Relaxed crystal structures

Mg3Si2S6 (P-31c), relaxed in HSE06:
{"group": "P-31c", "cell": {"a": 6.185, "c": 13.235}, "sites": [["Mg", "4f", "1/3", "2/3", -0.0102], ["Mg", "2c", "1/3", "2/3", 0.25], ["Si", "4e", 0, 0, 0.0857], ["S", "12i", 0.3283, -0.0129, 0.1235]]}

Mg2Ga3S6 (P1), relaxed in HSE06:
{"group": "P1", "cell": {"a": 8.528, "b": 8.65, "c": 8.586, "alpha": 107.97, "beta": 107.1, "gamma": 107.96}, "sites": [["Ga", "1a", 0.152, 0.152, 0.152], ["Mg", "1a", 0.9466, 0.4877, 0.3288], ["Mg", "1a", 0.6401, 0.7208, 0.4228], ["Mg", "1a", 0.4822, 0.3181, 0.9398], ["Mg", "1a", 0.3206, 0.9368, 0.4908], ["Ga", "1a", 0.1827, 0.5682, 0.0287], ["Ga", "1a", 0.0282, 0.1861, 0.5725], ["Ga", "1a", 0.7222, 0.4181, 0.6307], ["Ga", "1a", 0.5827, 0.0303, 0.186], ["Ga", "1a", 0.4242, 0.6374, 0.7228], ["S", "1a", 0.8632, 0.6295, 0.5598], ["S", "1a", 0.6991, 0.2157, 0.0753], ["S", "1a", 0.5436, 0.8524, 0.6445], ["S", "1a", 0.3737, 0.4604, 0.1529], ["S", "1a", 0.2035, 0.0708, 0.6958], ["S", "1a", 0.0714, 0.695, 0.2102], ["S", "1a", 0.9282, 0.3223, 0.7757], ["S", "1a", 0.7883, 0.9421, 0.3204], ["S", "1a", 0.6298, 0.541, 0.8438], ["S", "1a", 0.4753, 0.1567, 0.3876], ["S", "1a", 0.3303, 0.7737, 0.9385], ["S", "1a", 0.1688, 0.3885, 0.4776]]}

Mg2In3S6 (P1), relaxed in HSE06:
{"group": "P1", "cell": {"a": 8.92, "b": 8.965, "c": 8.904, "alpha": 107.45, "beta": 107.43, "gamma": 107.71}, "sites": [["In", "1a", 0.135, 0.135, 0.135], ["Mg", "1a", 0.9427, 0.4943, 0.3383], ["Mg", "1a", 0.6398, 0.7148, 0.422], ["Mg", "1a", 0.4912, 0.3268, 0.9525], ["Mg", "1a", 0.3306, 0.9392, 0.5023], ["In", "1a", 0.186, 0.5717, 0.0451], ["In", "1a", 0.0319, 0.1762, 0.5791], ["In", "1a", 0.7192, 0.4168, 0.6416], ["In", "1a", 0.5814, 0.0327, 0.1897], ["In", "1a", 0.4178, 0.64, 0.7207], ["S", "1a", 0.8604, 0.6324, 0.5581], ["S", "1a", 0.7085, 0.2362, 0.0859], ["S", "1a", 0.5526, 0.8569, 0.6351], ["S", "1a", 0.3902, 0.4598, 0.1638], ["S", "1a", 0.2356, 0.0771, 0.7139], ["S", "1a", 0.079, 0.7054, 0.2418], ["S", "1a", 0.9273, 0.3126, 0.7901], ["S", "1a", 0.7837, 0.9242, 0.3206], ["S", "1a", 0.6303, 0.5475, 0.8652], ["S", "1a", 0.4624, 0.1508, 0.3945], ["S", "1a", 0.3156, 0.781, 0.9355], ["S", "1a", 0.1541, 0.3864, 0.4681]]}

Mg11Ga18S36 (P1), relaxed in HSE06:
{"group": "P1", "cell": {"a": 10.103, "b": 10.101, "c": 16.193, "alpha": 105.17, "beta": 105.65, "gamma": 85.78}, "sites": [["Ga", "1a", 0.097, 0.104, 0.053], ["Ga", "1a", 0.2109, 0.3675, 0.6963], ["Mg", "1a", 0.8465, 0.6292, 0.7668], ["Mg", "1a", 0.5302, 0.1056, 0.4724], ["Mg", "1a", 0.2214, 0.58, 0.1542], ["Mg", "1a", 0.4516, 0.9129, 0.0388], ["Mg", "1a", 0.285, 0.139, 0.8784], ["Mg", "1a", 0.0533, 0.9844, 0.6496], ["Mg", "1a", -0.0262, 0.6145, 0.561], ["Mg", "1a", 0.3321, 0.7382, 0.5863], ["Mg", "1a", 0.0074, 0.2203, 0.2939], ["Mg", "1a", 0.9407, 0.8352, 0.2062], ["Mg", "1a", 0.6461, 0.2647, 0.9013], ["Ga", "1a", 0.6596, 0.0876, 0.2681], ["Ga", "1a", -0.0078, 0.4125, 0.9232], ["Ga", "1a", 0.5112, 0.3107, 0.109], ["Ga", "1a", 0.1646, 0.9712, 0.4426], ["Ga", "1a", 0.105, 0.5971, 0.3616], ["Ga", "1a", 0.7691, 0.2486, 0.6931], ["Ga", "1a", 0.3634, 0.5345, 0.9544], ["Ga", "1a", 0.6979, 0.8661, 0.6245], ["Ga", "1a", 0.6207, 0.4824, 0.5394], ["Ga", "1a", 0.8593, 0.4479, 0.1307], ["Ga", "1a", 0.2143, 0.7645, 0.8015], ["Ga", "1a", 0.38, 0.3432, 0.3152], ["Ga", "1a", 0.7089, 0.6508, 0.9703], ["Ga", "1a", 0.3044, 0.9568, 0.2452], ["Ga", "1a", 0.8865, 0.2229, 0.4912], ["Ga", "1a", 0.5572, 0.8833, 0.8205], ["S", "1a", 0.571, 0.3082, 0.2581], ["S", "1a", 0.2464, 0.968, 0.5852], ["S", "1a", 0.9065, 0.625, 0.9227], ["S", "1a", 0.5017, 0.9158, 0.1971], ["S", "1a", 0.1662, 0.5609, 0.4976], ["S", "1a", 0.8481, 0.237, 0.8393], ["S", "1a", 0.427, 0.5248, 0.0996], ["S", "1a", 0.0834, 0.1926, 0.4452], ["S", "1a", 0.7514, 0.8576, 0.7698], ["S", "1a", 0.3528, 0.1418, 0.0347], ["S", "1a", 0.0064, 0.8067, 0.3576], ["S", "1a", 0.6688, 0.4556, 0.6818], ["S", "1a", 0.927, 0.4489, 0.2767], ["S", "1a", 0.6047, 0.0847, 0.6247], ["S", "1a", 0.2698, 0.7449, 0.9472], ["S", "1a", 0.1911, 0.3743, 0.8726], ["S", "1a", 0.8322, 0.0554, 0.202], ["S", "1a", 0.5413, 0.699, 0.5344], ["S", "1a", 0.4426, 0.3344, 0.4599], ["S", "1a", 0.1097, 0.9693, 0.804], ["S", "1a", 0.7682, 0.6555, 0.1181], ["S", "1a", 0.7081, 0.2708, 0.06], ["S", "1a", 0.3554, 0.9359, 0.3862], ["S", "1a", 0.058, 0.5945, 0.7163], ["S", "1a", 0.2963, 0.5552, 0.3058], ["S", "1a", 0.9606, 0.2184, 0.639], ["S", "1a", 0.641, 0.8695, 0.9664], ["S", "1a", 0.2167, 0.1749, 0.2359], ["S", "1a", 0.8691, 0.8337, 0.5584], ["S", "1a", 0.5421, 0.4896, 0.8891], ["S", "1a", 0.1422, 0.8119, 0.1475], ["S", "1a", 0.8031, 0.435, 0.4787], ["S", "1a", 0.4764, 0.096, 0.8152], ["S", "1a", 0.0473, 0.3943, 0.0685], ["S", "1a", 0.7274, 0.0599, 0.4088], ["S", "1a", 0.3977, 0.7163, 0.7415]]}

Mg11Ga18S36 (P1), relaxed in r2SCAN:
{"group": "P1", "cell": {"a": 10.069, "b": 10.065, "c": 16.145, "alpha": 105.41, "beta": 105.56, "gamma": 85.83}, "sites": [["Ga", "1a", 0.036, 0.888, 0.005], ["Ga", "1a", 0.2018, 0.3664, 0.7009], ["Mg", "1a", 0.8352, 0.6271, 0.7693], ["Mg", "1a", 0.5219, 0.1012, 0.4761], ["Mg", "1a", 0.2134, 0.5673, 0.1592], ["Mg", "1a", 0.4464, 0.9233, 0.0464], ["Mg", "1a", 0.2761, 0.1394, 0.8878], ["Mg", "1a", 0.0465, 0.9858, 0.654], ["Mg", "1a", -0.0348, 0.613, 0.565], ["Mg", "1a", 0.3245, 0.7374, 0.5908], ["Mg", "1a", 0.0019, 0.2177, 0.2956], ["Mg", "1a", 0.9275, 0.8326, 0.215], ["Mg", "1a", 0.6366, 0.264, 0.9059], ["Ga", "1a", 0.6512, 0.0877, 0.2727], ["Ga", "1a", -0.0128, 0.4097, 0.9318], ["Ga", "1a", 0.503, 0.3062, 0.1128], ["Ga", "1a", 0.1582, 0.9705, 0.4474], ["Ga", "1a", 0.0978, 0.593, 0.3666], ["Ga", "1a", 0.7605, 0.2485, 0.6975], ["Ga", "1a", 0.3556, 0.5322, 0.9618], ["Ga", "1a", 0.6903, 0.8657, 0.6289], ["Ga", "1a", 0.6107, 0.4796, 0.5428], ["Ga", "1a", 0.8538, 0.4437, 0.1344], ["Ga", "1a", 0.205, 0.7648, 0.8037], ["Ga", "1a", 0.3699, 0.3366, 0.3188], ["Ga", "1a", 0.6981, 0.6524, 0.9774], ["Ga", "1a", 0.2968, 0.9626, 0.2493], ["Ga", "1a", 0.8796, 0.2211, 0.4949], ["Ga", "1a", 0.5486, 0.8848, 0.8253], ["S", "1a", 0.5647, 0.3085, 0.264], ["S", "1a", 0.2414, 0.9691, 0.5906], ["S", "1a", 0.8974, 0.6245, 0.9271], ["S", "1a", 0.4946, 0.9119, 0.2021], ["S", "1a", 0.1592, 0.5579, 0.5032], ["S", "1a", 0.8388, 0.2384, 0.8437], ["S", "1a", 0.4219, 0.5258, 0.1066], ["S", "1a", 0.0766, 0.1917, 0.4488], ["S", "1a", 0.744, 0.8582, 0.7751], ["S", "1a", 0.3412, 0.1447, 0.0424], ["S", "1a", -0.0015, 0.8042, 0.3653], ["S", "1a", 0.6568, 0.4545, 0.6861], ["S", "1a", 0.9169, 0.4475, 0.2816], ["S", "1a", 0.5958, 0.0837, 0.6296], ["S", "1a", 0.2635, 0.7475, 0.9525], ["S", "1a", 0.1824, 0.375, 0.8768], ["S", "1a", 0.8234, 0.0521, 0.2052], ["S", "1a", 0.5336, 0.6978, 0.5382], ["S", "1a", 0.4333, 0.3304, 0.4646], ["S", "1a", 0.0995, 0.9687, 0.8084], ["S", "1a", 0.758, 0.6528, 0.1237], ["S", "1a", 0.7004, 0.2679, 0.0639], ["S", "1a", 0.3467, 0.93, 0.3881], ["S", "1a", 0.0493, 0.5926, 0.7211], ["S", "1a", 0.2908, 0.5527, 0.3126], ["S", "1a", 0.9534, 0.2198, 0.6439], ["S", "1a", 0.635, 0.8716, 0.9718], ["S", "1a", 0.2072, 0.1729, 0.2362], ["S", "1a", 0.8618, 0.8335, 0.5626], ["S", "1a", 0.5321, 0.4912, 0.8936], ["S", "1a", 0.133, 0.8043, 0.1549], ["S", "1a", 0.7944, 0.4332, 0.4826], ["S", "1a", 0.4643, 0.0957, 0.819], ["S", "1a", 0.0399, 0.3869, 0.0732], ["S", "1a", 0.7208, 0.0564, 0.413], ["S", "1a", 0.3908, 0.714, 0.7465]]}
